Relaxed structures from a DFT study of P substituting for Al at the coincidence interface of RuAl(110) with Si-terminated 3C-SiC(111)

They can include metastable forms and reference structures, such as a clean host or a free molecule. Learned potentials proposed many of the starting structures, and made any amorphous part.

A periodic cell (Al77C80PRu78Si80), relaxed in r2SCAN with the first 66 atoms held:
316
Lattice="-8.9482 8.4365 0 -5.9655 -12.6547 0 -0.5415 -0.1772 22.9711" pbc="T T T"
Si -8.289 -10.577 20.204
Si -5.266 -9.76 20.234
Si -10.53 -8.459 20.198
Si -4.512 -6.818 20.2
Si -12.781 -6.377 20.186
Si -9.772 -5.571 20.23
Si -6.78 -4.674 20.187
Si -14.988 -4.277 20.176
Si -3.815 -3.89 20.176
Si -11.979 -3.455 20.225
Si -9.026 -2.583 20.207
Si -6.049 -1.75 20.206
Si -3.044 -0.958 20.249
Si -11.249 -0.465 20.199
Si -8.294 0.38 20.213
Si -5.274 1.254 20.211
Si -10.504 2.497 20.154
Si -7.533 3.328 20.23
Si -9.776 5.386 20.202
Si -7.515 -7.658 20.253
C -7.003 -9.369 20.807
C -9.242 -7.257 20.842
C -3.278 -5.556 20.793
C -11.516 -5.171 20.834
C -8.513 -4.281 20.769
C -5.529 -3.414 20.829
C -2.553 -2.675 20.818
C -10.742 -2.168 20.755
C -12.961 -0.067 20.777
C -10.011 0.809 20.804
C -7.011 1.589 20.839
C -9.258 3.713 20.79
C -6.299 4.602 20.774
C -8.579 6.693 20.828
C -6.235 -6.356 20.936
C -13.73 -3.068 20.883
C -7.768 -1.312 20.882
C -4.812 -0.457 20.858
C -1.851 0.372 20.894
C -4.04 2.533 20.858
Ru -6.372 -0.106 22.499
Ru -6.388 -4.475 22.636
Ru -15.377 -4.432 22.608
Ru -3.488 -0.151 22.619
Ru -9.481 -8.559 22.699
Ru -6.478 -8.618 22.744
Ru -3.326 -4.41 22.695
Ru -9.369 -4.341 22.678
Ru -9.439 -0.077 22.74
Al -11.008 1.851 22.734
Al -10.937 -6.439 22.801
Ru -12.351 -4.352 22.76
Al -4.968 -2.362 22.795
Al -2.024 -2.256 22.817
Al -10.909 -2.214 22.808
Al -7.884 -2.237 22.832
Al -7.847 1.945 22.787
Ru -6.439 4.141 22.818
Al -7.944 6.161 22.79
Al -7.885 -10.7 22.891
Al -7.975 -6.51 22.857
Al -4.991 -6.472 22.894
Al -13.923 -2.303 22.874
Ru -12.575 -0.149 22.872
Al -4.851 2.02 22.853
Ru -9.382 3.953 22.886
Al -7.37 -4.181 1.833
Al -4.388 -4.202 1.834
Ru -5.88 -2.083 1.84
Al -4.42 0.021 1.85
Ru -8.901 2.182 1.822
Ru -8.886 6.324 1.837
Ru -5.905 -10.544 1.91
Al -10.322 -8.409 1.907
Al -7.414 -8.406 1.865
Ru -11.861 -6.301 1.898
Ru -8.898 -6.267 1.89
Ru -5.917 -6.299 1.933
Al -13.359 -4.2 1.902
Al -10.406 -4.167 1.909
Ru -11.871 -2.056 1.893
Ru -8.869 -2.083 1.862
Ru -2.935 -2.061 1.867
Al -10.334 0.022 1.904
Al -7.376 0.029 1.863
Al -1.4 0.003 1.891
Ru -11.866 2.107 1.905
Ru -5.879 2.127 1.856
Ru -2.895 2.1 1.907
Al -4.476 -8.417 1.989
Al -7.352 4.249 1.99
Al -10.454 4.257 1.956
Al -7.373 -10.536 4.036
Ru -8.865 -8.418 3.991
Ru -5.925 -8.415 4.026
Al -10.375 -6.3 4.01
Al -7.4 -6.293 4.015
Al -4.407 -6.307 4.041
Ru -14.848 -4.208 3.996
Ru -11.878 -4.192 4.002
Ru -8.884 -4.173 3.967
Ru -5.882 -4.177 3.96
Ru -2.948 -4.191 4.008
Al -13.366 -2.079 4.032
Al -10.369 -2.073 4.011
Al -7.384 -2.075 4
Al -4.41 -2.077 4.022
Al -1.429 -2.091 4.002
Ru -11.86 0.034 4.023
Ru -8.885 0.034 3.977
Ru -5.893 0.017 3.961
Ru -2.915 0.014 3.993
Al -10.374 2.14 4.017
Al -7.413 2.137 3.981
Al -4.406 2.126 4.006
Ru -8.903 4.239 4.003
Ru -5.882 4.236 3.998
Al -7.407 6.341 3.997
Al -7.39 -4.241 6.001
Al -7.397 0.086 6.024
Al -10.37 -8.415 6.077
Al -7.383 -8.421 6.116
Al -4.415 -8.405 6.12
Ru -11.886 -6.292 6.103
Ru -8.876 -6.299 6.11
Al -13.378 -4.186 6.106
Al -10.361 -4.178 6.061
Al -4.417 -4.188 6.118
Ru -11.865 -2.065 6.131
Al -10.364 0.033 6.114
Al -4.415 0.007 6.08
Al -1.422 0.013 6.116
Ru -5.916 2.133 6.091
Ru -2.909 2.108 6.112
Al -10.391 4.249 6.117
Al -7.405 4.242 6.069
Ru -8.892 6.343 6.145
Ru -5.894 -10.522 6.168
Ru -5.898 -6.3 6.157
Ru -8.834 -2.07 6.173
Ru -5.954 -2.094 6.188
Ru -2.912 -2.091 6.15
Ru -8.904 2.149 6.153
Ru -11.864 2.152 6.161
Al -10.354 -6.3 8.148
Ru -8.845 -4.121 8.136
P -7.414 -2.075 8.127
Al -4.447 2.118 8.109
Al -7.398 -10.537 8.248
Ru -8.881 -8.425 8.168
Ru -14.859 -4.222 8.246
Ru -11.844 -4.196 8.163
Ru -5.983 -4.16 8.188
Al -10.474 -2.04 8.223
Ru -5.924 -0.058 8.153
Ru -8.827 -0.022 8.204
Ru -2.939 -0.011 8.245
Ru -11.876 0.109 8.248
Al -7.376 2.128 8.237
Ru -8.873 4.264 8.236
Ru -5.934 4.261 8.154
Ru -5.898 -8.375 8.263
Al -7.417 -6.313 8.266
Al -4.445 -6.275 8.301
Ru -2.914 -4.203 8.277
Al -13.329 -2.064 8.279
Al -4.317 -2.125 8.259
Al -1.421 -2.09 8.332
Al -10.343 2.141 8.323
Al -7.406 6.376 8.281
Al -10.413 -8.405 10.102
Al -7.444 -8.502 10.196
Al -7.533 -4.252 10.236
Al -4.544 -4.196 10.159
Al -13.25 -4.116 10.184
Al -10.319 -4.093 10.175
Ru -8.831 -2.066 10.186
Ru -6.032 -2.098 10.175
Al -10.384 0.079 10.229
Al -7.28 0.096 10.249
Al -10.264 4.221 10.225
Al -7.355 4.269 10.203
Al -4.42 -8.434 10.287
Ru -11.82 -6.293 10.345
Al -4.458 -0.127 10.267
Al -1.488 0.055 10.258
Ru -5.731 2.094 10.319
Ru -3.012 2.107 10.344
Ru -5.878 -10.541 10.37
Ru -9.049 -6.292 10.354
Ru -11.799 -2.051 10.458
Ru -8.777 2.087 10.531
Ru -11.972 2.229 10.648
Ru -6.082 -6.301 10.825
Ru -2.921 -2.286 10.83
Ru -8.832 6.533 10.771
Si -6.066 -1.674 12.544
Si -10.4 2.405 12.53
Si -8.293 -10.542 12.6
Si -5.361 -9.774 12.587
Si -4.503 -6.833 12.61
Si -12.734 -6.389 12.554
Si -9.745 -5.514 12.569
Si -15.006 -4.197 12.62
Si -3.846 -3.789 12.648
Si -11.996 -3.303 12.615
Si -9.03 -2.524 12.577
Si -11.32 -0.584 12.636
Si -5.357 1.324 12.619
Si -7.614 3.245 12.612
Si -10.567 -8.501 12.667
Si -7.589 -7.586 12.655
Si -6.775 -4.638 12.694
Si -3.121 -0.779 12.697
Si -8.334 0.483 12.665
Si -9.806 5.432 12.667
C -3.276 -5.513 13.134
C -6.281 -6.36 13.207
C -11.507 -5.067 13.191
C -2.585 -2.524 13.208
C -6.347 4.57 13.248
C -8.522 6.717 13.17
C -7.069 -9.281 13.288
C -9.314 -7.212 13.287
C -8.52 -4.234 13.265
C -5.547 -3.375 13.287
C -13.749 -2.993 13.307
C -7.785 -1.253 13.253
C -4.845 -0.396 13.274
C -13.04 -0.079 13.277
C -1.821 0.418 13.286
C -10.079 0.74 13.308
C -4.063 2.505 13.339
C -9.318 3.758 13.299
C -10.722 -2.174 13.388
C -7.06 1.651 13.387
Si -3.297 -5.543 15.106
Si -11.516 -5.095 15.12
Si -6.317 4.588 15.149
Si -8.538 6.703 15.132
Si -7.059 -9.302 15.173
Si -9.292 -7.212 15.178
Si -6.285 -6.375 15.158
Si -8.532 -4.245 15.156
Si -5.556 -3.396 15.165
Si -13.759 -2.991 15.175
Si -2.596 -2.551 15.16
Si -10.754 -2.159 15.218
Si -7.791 -1.281 15.153
Si -4.829 -0.423 15.165
Si -13.022 -0.062 15.162
Si -1.828 0.404 15.175
Si -10.043 0.774 15.177
Si -7.051 1.656 15.22
Si -4.06 2.504 15.206
Si -9.301 3.75 15.167
C -5.035 -5.11 15.735
C -11.042 4.182 15.748
C -6.546 -10.999 15.797
C -8.777 -8.889 15.829
C -5.797 -8.058 15.795
C -11.034 -6.789 15.768
C -8.022 -5.95 15.771
C -13.262 -4.697 15.76
C -10.265 -3.862 15.811
C -7.282 -2.985 15.787
C -4.312 -2.128 15.781
C -12.506 -1.742 15.809
C -1.327 -1.311 15.759
C -9.512 -0.893 15.823
C -6.545 -0.037 15.828
C -3.557 0.803 15.817
C -11.778 1.216 15.768
C -8.803 2.061 15.801
C -5.8 2.92 15.82
C -8.05 5.015 15.771
Si -6.544 -11 17.685
Si -8.777 -8.887 17.711
Si -5.79 -8.067 17.699
Si -11.029 -6.794 17.671
Si -8.024 -5.958 17.684
Si -5.041 -5.118 17.652
Si -13.258 -4.693 17.665
Si -10.267 -3.856 17.701
Si -7.285 -2.992 17.678
Si -4.31 -2.149 17.682
Si -12.501 -1.739 17.693
Si -1.328 -1.322 17.679
Si -9.517 -0.888 17.692
Si -6.543 -0.035 17.706
Si -3.558 0.803 17.703
Si -11.767 1.209 17.665
Si -8.784 2.056 17.683
Si -5.795 2.923 17.695
Si -11.033 4.169 17.659
Si -8.043 5.004 17.675
C -8.275 -10.594 18.322
C -5.283 -9.769 18.32
C -10.514 -8.472 18.303
C -7.509 -7.632 18.339
C -4.548 -6.798 18.301
C -12.773 -6.38 18.291
C -9.766 -5.552 18.317
C -6.769 -4.696 18.285
C -15.003 -4.266 18.29
C -3.814 -3.847 18.275
C -12.013 -3.444 18.311
C -9.006 -2.583 18.312
C -6.036 -1.732 18.319
C -3.062 -0.899 18.334
C -11.252 -0.473 18.29
C -8.275 0.37 18.322
C -5.284 1.231 18.325
C -10.523 2.475 18.271
C -7.532 3.31 18.311
C -9.778 5.422 18.288

A periodic cell (Al77C80PRu78Si80), relaxed in r2SCAN with the first 66 atoms held:
316
Lattice="-8.9482 8.4365 0 -5.9655 -12.6547 0 -0.5415 -0.1772 22.9711" pbc="T T T"
Si -8.289 -10.577 20.204
Si -5.266 -9.76 20.234
Si -10.53 -8.459 20.198
Si -4.512 -6.818 20.2
Si -12.781 -6.377 20.186
Si -9.772 -5.571 20.23
Si -6.78 -4.674 20.187
Si -14.988 -4.277 20.176
Si -3.815 -3.89 20.176
Si -11.979 -3.455 20.225
Si -9.026 -2.583 20.207
Si -6.049 -1.75 20.206
Si -3.044 -0.958 20.249
Si -11.249 -0.465 20.199
Si -8.294 0.38 20.213
Si -5.274 1.254 20.211
Si -10.504 2.497 20.154
Si -7.533 3.328 20.23
Si -9.776 5.386 20.202
Si -7.515 -7.658 20.253
C -7.003 -9.369 20.807
C -9.242 -7.257 20.842
C -3.278 -5.556 20.793
C -11.516 -5.171 20.834
C -8.513 -4.281 20.769
C -5.529 -3.414 20.829
C -2.553 -2.675 20.818
C -10.742 -2.168 20.755
C -12.961 -0.067 20.777
C -10.011 0.809 20.804
C -7.011 1.589 20.839
C -9.258 3.713 20.79
C -6.299 4.602 20.774
C -8.579 6.693 20.828
C -6.235 -6.356 20.936
C -13.73 -3.068 20.883
C -7.768 -1.312 20.882
C -4.812 -0.457 20.858
C -1.851 0.372 20.894
C -4.04 2.533 20.858
Ru -6.372 -0.106 22.499
Ru -6.388 -4.475 22.636
Ru -15.377 -4.432 22.608
Ru -3.488 -0.151 22.619
Ru -9.481 -8.559 22.699
Ru -6.478 -8.618 22.744
Ru -3.326 -4.41 22.695
Ru -9.369 -4.341 22.678
Ru -9.439 -0.077 22.74
Al -11.008 1.851 22.734
Al -10.937 -6.439 22.801
Ru -12.351 -4.352 22.76
Al -4.968 -2.362 22.795
Al -2.024 -2.256 22.817
Al -10.909 -2.214 22.808
Al -7.884 -2.237 22.832
Al -7.847 1.945 22.787
Ru -6.439 4.141 22.818
Al -7.944 6.161 22.79
Al -7.885 -10.7 22.891
Al -7.975 -6.51 22.857
Al -4.991 -6.472 22.894
Al -13.923 -2.303 22.874
Ru -12.575 -0.149 22.872
Al -4.851 2.02 22.853
Ru -9.382 3.953 22.886
Al -7.37 -4.186 1.831
Al -4.388 -4.206 1.838
Ru -5.879 -2.089 1.837
Ru -8.9 2.177 1.819
Ru -8.882 6.318 1.836
Ru -5.903 -10.549 1.91
Al -10.32 -8.415 1.905
Al -7.411 -8.412 1.86
Ru -11.858 -6.307 1.898
Ru -8.896 -6.274 1.891
Ru -5.916 -6.304 1.933
Al -13.357 -4.205 1.9
Al -10.402 -4.173 1.913
Ru -11.87 -2.061 1.889
Ru -8.868 -2.088 1.86
Ru -2.932 -2.067 1.863
Al -10.33 0.017 1.908
Al -7.375 0.025 1.861
Al -4.419 0.016 1.851
Al -1.394 -0.003 1.889
Ru -11.866 2.101 1.904
Ru -5.876 2.123 1.853
Ru -2.892 2.093 1.904
Al -4.475 -8.423 1.986
Al -7.351 4.243 1.988
Al -10.452 4.251 1.955
Al -7.366 -10.55 4.035
Ru -8.855 -8.43 3.981
Ru -5.92 -8.428 4.022
Al -10.368 -6.312 4.009
Al -7.398 -6.304 4.02
Al -4.406 -6.317 4.042
Ru -14.841 -4.222 3.998
Ru -11.877 -4.205 3.999
Ru -8.872 -4.191 3.972
Ru -5.888 -4.195 3.964
Ru -2.943 -4.203 4.007
Al -13.356 -2.092 4.034
Al -10.379 -2.084 3.995
Al -7.384 -2.084 3.985
Al -4.394 -2.088 4.005
Al -1.428 -2.102 3.997
Ru -11.862 0.026 4.019
Ru -8.875 0.031 3.98
Ru -5.893 0.012 3.958
Ru -2.905 0.004 3.987
Al -10.371 2.13 4.01
Al -7.41 2.128 3.975
Al -4.397 2.116 3.996
Ru -8.899 4.23 4.003
Ru -5.879 4.226 3.994
Al -7.401 6.328 4.002
Al -10.349 -8.439 6.054
Al -7.373 -8.438 6.107
Al -4.407 -8.416 6.12
Ru -11.869 -6.326 6.103
Ru -8.868 -6.316 6.114
Al -13.37 -4.211 6.112
Al -10.372 -4.207 6.06
Al -7.392 -4.2 6.063
Al -4.405 -4.209 6.117
Ru -11.863 -2.085 6.145
Ru -8.899 -2.089 6.094
Ru -5.888 -2.109 6.1
Al -10.375 0.026 6.105
Al -7.391 0.011 6.073
Al -4.398 -0.006 6.069
Al -1.409 -0.001 6.116
Ru -8.896 2.141 6.137
Ru -5.906 2.108 6.068
Ru -2.899 2.09 6.109
Al -10.377 4.227 6.124
Al -7.404 4.225 6.075
Ru -8.9 6.314 6.143
Ru -5.882 -10.537 6.166
Ru -5.903 -6.318 6.15
Ru -2.894 -2.108 6.158
Ru -11.857 2.141 6.156
Al -7.41 -2.111 8.128
Al -4.429 2.092 8.116
Al -7.39 -10.555 8.242
Ru -8.872 -8.446 8.151
Al -10.371 -6.342 8.177
Ru -5.931 -4.257 8.201
Ru -11.839 -4.224 8.185
Ru -8.905 -4.223 8.15
Al -10.392 -2.07 8.236
Al -4.393 -2.146 8.241
Ru -8.883 0.034 8.204
Ru -5.868 -0.025 8.159
Ru -2.929 -0.044 8.234
Al -7.367 2.058 8.169
Ru -5.925 4.202 8.152
Al -7.413 6.39 8.195
Ru -5.891 -8.388 8.254
Al -7.426 -6.34 8.289
Al -4.41 -6.302 8.291
Ru -14.853 -4.226 8.255
Ru -2.884 -4.195 8.279
Al -13.313 -2.082 8.283
Al -1.401 -2.102 8.35
Ru -11.867 0.083 8.254
Al -10.349 2.15 8.314
Ru -8.799 4.255 8.358
Al -10.34 -8.456 10.102
P -7.234 4.069 10.055
Al -7.428 -8.515 10.193
Al -7.524 -4.223 10.184
Al -4.509 -4.213 10.161
Al -13.224 -4.148 10.198
Al -10.346 -4.145 10.222
Al -7.305 0.036 10.19
Al -10.375 0.079 10.238
Al -4.42 -8.448 10.286
Ru -12.005 -6.522 10.283
Ru -8.843 -2.076 10.287
Ru -5.99 -2.119 10.26
Al -4.45 -0.116 10.273
Al -1.501 0.05 10.259
Ru -5.788 2.123 10.308
Ru -2.981 2.09 10.332
Al -10.312 4.218 10.257
Ru -5.867 -10.548 10.365
Ru -9.075 -6.319 10.397
Ru -11.799 -2.067 10.458
Ru -8.721 2.149 10.534
Ru -11.957 2.201 10.648
Ru -6.092 -6.299 10.824
Ru -8.875 6.626 10.823
Ru -2.914 -2.298 10.86
Si -10.408 2.415 12.531
Si -8.298 -10.536 12.598
Si -5.365 -9.766 12.585
Si -4.507 -6.825 12.607
Si -12.718 -6.361 12.566
Si -9.752 -5.491 12.591
Si -15.013 -4.2 12.626
Si -12 -3.292 12.623
Si -9.044 -2.529 12.623
Si -6.076 -1.647 12.575
Si -11.318 -0.576 12.635
Si -5.361 1.338 12.611
Si -7.618 3.277 12.618
Si -10.559 -8.486 12.66
Si -7.584 -7.576 12.654
Si -6.789 -4.62 12.68
Si -3.86 -3.77 12.653
Si -3.127 -0.762 12.702
Si -8.334 0.495 12.655
Si -9.821 5.451 12.672
C -3.283 -5.499 13.132
C -6.283 -6.345 13.203
C -11.507 -5.05 13.216
C -2.596 -2.508 13.221
C -6.346 4.58 13.233
C -8.517 6.719 13.182
C -7.072 -9.272 13.285
C -9.314 -7.197 13.281
C -8.523 -4.229 13.291
C -5.561 -3.361 13.292
C -13.758 -2.986 13.305
C -7.797 -1.238 13.269
C -4.85 -0.375 13.285
C -13.042 -0.072 13.274
C -1.823 0.429 13.293
C -10.077 0.753 13.305
C -4.066 2.517 13.333
C -9.323 3.774 13.288
C -10.733 -2.163 13.408
C -7.065 1.672 13.377
Si -3.302 -5.535 15.105
Si -11.519 -5.081 15.13
Si -6.317 4.596 15.143
Si -8.541 6.711 15.133
Si -7.062 -9.294 15.171
Si -9.294 -7.202 15.179
Si -6.288 -6.365 15.154
Si -8.535 -4.238 15.173
Si -5.563 -3.386 15.17
Si -13.765 -2.983 15.175
Si -2.601 -2.541 15.163
Si -10.762 -2.15 15.233
Si -7.799 -1.27 15.166
Si -4.832 -0.41 15.172
Si -13.025 -0.055 15.16
Si -1.831 0.413 15.178
Si -10.045 0.783 15.176
Si -7.053 1.667 15.216
Si -4.064 2.511 15.201
Si -9.303 3.761 15.166
C -5.038 -5.101 15.735
C -11.044 4.19 15.746
C -6.55 -10.99 15.799
C -8.78 -8.881 15.825
C -5.8 -8.049 15.792
C -11.036 -6.781 15.766
C -8.023 -5.944 15.776
C -13.267 -4.688 15.764
C -10.267 -3.852 15.824
C -7.287 -2.974 15.796
C -4.317 -2.119 15.783
C -12.514 -1.734 15.814
C -1.331 -1.303 15.763
C -9.519 -0.882 15.831
C -6.549 -0.025 15.83
C -3.559 0.813 15.82
C -11.781 1.223 15.766
C -8.805 2.071 15.798
C -5.801 2.928 15.818
C -8.05 5.022 15.768
Si -6.546 -10.995 17.686
Si -8.778 -8.883 17.71
Si -5.792 -8.062 17.697
Si -11.03 -6.79 17.671
Si -8.025 -5.955 17.687
Si -5.043 -5.113 17.652
Si -13.261 -4.687 17.666
Si -10.269 -3.85 17.707
Si -7.287 -2.986 17.683
Si -4.312 -2.144 17.684
Si -12.505 -1.734 17.696
Si -1.33 -1.317 17.68
Si -9.52 -0.881 17.697
Si -6.545 -0.028 17.708
Si -3.56 0.809 17.705
Si -11.769 1.214 17.664
Si -8.785 2.062 17.682
Si -5.796 2.928 17.693
Si -11.033 4.173 17.658
Si -8.043 5.008 17.674
C -8.277 -10.59 18.323
C -5.286 -9.764 18.322
C -10.515 -8.468 18.302
C -7.51 -7.629 18.339
C -4.549 -6.794 18.3
C -12.774 -6.376 18.291
C -9.768 -5.549 18.319
C -6.77 -4.692 18.286
C -15.005 -4.262 18.291
C -3.815 -3.843 18.275
C -12.016 -3.44 18.314
C -9.008 -2.578 18.316
C -6.038 -1.726 18.321
C -3.063 -0.894 18.335
C -11.255 -0.468 18.292
C -8.277 0.375 18.323
C -5.285 1.236 18.326
C -10.525 2.479 18.27
C -7.532 3.314 18.311
C -9.779 5.425 18.287
